Relaxed structures from a DFT study of the gas-phase oxidative addition Pt(CH2CHCH2)2 + NH3 → PtH(CH2CHCH2)2(NH2)

They can include metastable forms and fragments. Learned potentials proposed many of the starting structures.

A free molecule (6 C, 13 H, 1 N and 1 Pt atoms, singlet), relaxed in ωB97X-D3(BJ):
21
pbc="F F F"
Pt -0.05 -0.407 0.139
C 1.201 0.061 1.887
H 0.971 -0.701 2.637
H 2.264 0.266 1.735
C 0.275 1.109 1.636
H 0.647 2.039 1.191
C -1.121 0.844 1.602
H -1.561 0.154 2.326
H -1.788 1.639 1.257
C 0.613 0.978 -1.652
H 1.283 0.229 -2.079
H 0.991 1.996 -1.52
C -0.762 0.759 -1.609
H -1.412 1.598 -1.332
C -1.326 -0.57 -1.564
H -2.407 -0.642 -1.417
H -0.889 -1.338 -2.208
H -0.612 -1.601 0.978
N 1.124 -1.78 -0.859
H 0.622 -2.664 -0.867
H 1.938 -1.969 -0.28
